Relaxed point defects in SiSe2 (P21/c)

Each is one defect in a periodic cell, named by the atoms that it adds and removes. Nearby atoms may have rearranged, and its site needn't be the most stable one. Unless it was free, the lattice is the bulk crystal's, which may come from another functional.

Si in place of one Se atom (Se47Si25, charge -2), loosely relaxed in r2SCAN+rVV10:
72
Lattice="-7.3535 0 6.1317 4.2001 0 12.1188 0 16.9828 0" pbc="T T T"
Se -0.241 3.12 1.28
Se -0.259 11.486 1.504
Se -0.378 16.195 1.461
Se -0.197 7.582 1.583
Si -1.138 9.528 2.299
Si 0.099 7.323 3.852
Si -2.992 13.631 3.925
Se 0.185 1.651 4.487
Se -4.038 3.216 4.526
Se -0.809 9.321 4.543
Se -0.855 13.841 4.52
Se -0.89 5.437 4.617
Se -4.059 7.158 4.619
Se -3.978 15.529 4.568
Se -3.927 11.661 4.689
Si -1.612 16.161 4.765
Si 1.309 5.011 5.296
Si -4.934 5.155 5.344
Si -0.147 1.296 6.705
Si -6.718 1.122 6.796
Si -3.522 11.775 6.92
Se -1.224 16.361 7.141
Se -4.592 1.299 7.546
Se 1.932 9.774 7.545
Se -4.5 5.214 7.565
Se 1.695 5.365 7.581
Se -1.361 11.526 7.642
Se -1.263 3.092 7.672
Se -1.278 7.649 7.684
Se -4.416 9.796 7.666
Se -4.428 13.716 7.708
Se 1.848 13.685 7.678
Se 1.858 1.46 7.813
Si -5.482 3.281 8.417
Si 0.858 3.424 8.403
Si -2.272 9.573 8.408
Si -1.006 7.402 9.936
Si 2.28 13.628 9.933
Si -4 13.677 9.952
Se -1.643 0.787 10.617
Se -1.824 13.916 10.605
Se 1.391 15.614 10.614
Se -4.873 15.669 10.648
Si -5.117 2.976 10.73
Se 1.228 3.323 10.662
Se -1.891 5.429 10.688
Se -5.123 7.047 10.696
Se 1.13 7.213 10.719
Se -1.997 9.327 10.664
Se 1.351 11.691 10.714
Se -4.938 11.752 10.762
Si 3.551 15.877 11.342
Si 0.265 5.218 11.43
Si -2.707 15.894 11.357
Si -1.438 1.079 12.878
Si 1.765 11.749 12.975
Si -4.542 11.784 13.013
Se -2.351 3.059 13.602
Se -2.434 16.138 13.61
Se 0.682 1.305 13.709
Se 0.694 5.255 13.671
Se -2.287 7.641 13.719
Se 0.902 9.752 13.696
Se -2.388 11.536 13.745
Se 0.786 13.629 13.758
Si -0.223 3.29 14.394
Si -3.286 9.553 14.458
Si -1.995 7.369 15.973
Se -2.858 0.803 16.668
Se -2.891 5.405 16.707
Se -3.009 9.285 16.707
Se -2.914 13.885 16.744

Si in place of one Se atom (Se47Si25, charge -1, atomic moments summing to 0.3 μB), loosely relaxed in r2SCAN+rVV10:
72
Lattice="-7.3535 0 6.1317 4.2001 0 12.1188 0 16.9828 0" pbc="T T T"
Se -0.267 3.064 1.416
Se -0.334 16.185 1.44
Se -0.168 7.63 1.567
Se -0.229 11.542 1.561
Si -1.118 9.557 2.311
Si 0.128 7.334 3.833
Si -2.901 13.708 3.88
Se -4.057 3.244 4.486
Se -0.569 0.865 4.6
Se -0.835 5.415 4.551
Se -4.059 7.159 4.584
Se -0.811 9.313 4.551
Se -0.739 13.933 4.57
Se -3.769 15.709 4.563
Se -3.864 11.792 4.668
Si 1.374 4.997 5.227
Si -4.954 5.175 5.325
Si -1.611 15.927 5.309
Si -6.703 1.135 6.798
Si -0.361 1.11 6.87
Si -3.474 11.821 6.924
Se -4.57 1.317 7.501
Se -4.529 5.222 7.547
Se 1.657 5.303 7.536
Se -1.335 3.048 7.583
Se -1.256 7.666 7.624
Se -4.374 9.83 7.599
Se 1.942 9.815 7.557
Se -1.32 11.564 7.635
Se -1.333 16.143 7.561
Se 1.735 1.361 7.722
Se -4.41 13.75 7.704
Se 1.894 13.716 7.667
Si 0.808 3.372 8.333
Si -5.464 3.279 8.438
Si -2.232 9.589 8.363
Si -0.983 7.408 9.878
Si 2.317 13.66 9.919
Si -3.985 13.691 9.955
Se -1.703 0.826 10.633
Se 1.193 3.283 10.59
Se -1.893 5.44 10.616
Se -1.954 9.342 10.614
Se 1.404 15.636 10.605
Se -4.862 15.686 10.641
Si -5.049 2.972 10.709
Se -5.1 7.079 10.698
Se 1.153 7.196 10.658
Se 1.393 11.731 10.722
Se -4.92 11.762 10.747
Se -1.824 13.919 10.655
Si 3.561 15.907 11.327
Si 0.26 5.206 11.355
Si -2.71 15.907 11.38
Si -1.465 1.118 12.886
Si -4.513 11.801 13
Si 1.816 11.789 12.977
Se -2.389 3.091 13.591
Se 0.684 5.271 13.6
Se -2.436 16.166 13.628
Se 0.666 1.352 13.662
Se -2.303 7.654 13.703
Se 0.926 9.807 13.686
Se -2.359 11.552 13.718
Se 0.88 13.725 13.745
Si -0.247 3.333 14.361
Si -3.268 9.577 14.452
Si -2 7.384 15.957
Se -2.854 0.837 16.665
Se -2.911 5.426 16.694
Se -2.976 9.319 16.699
Se -2.878 13.927 16.735
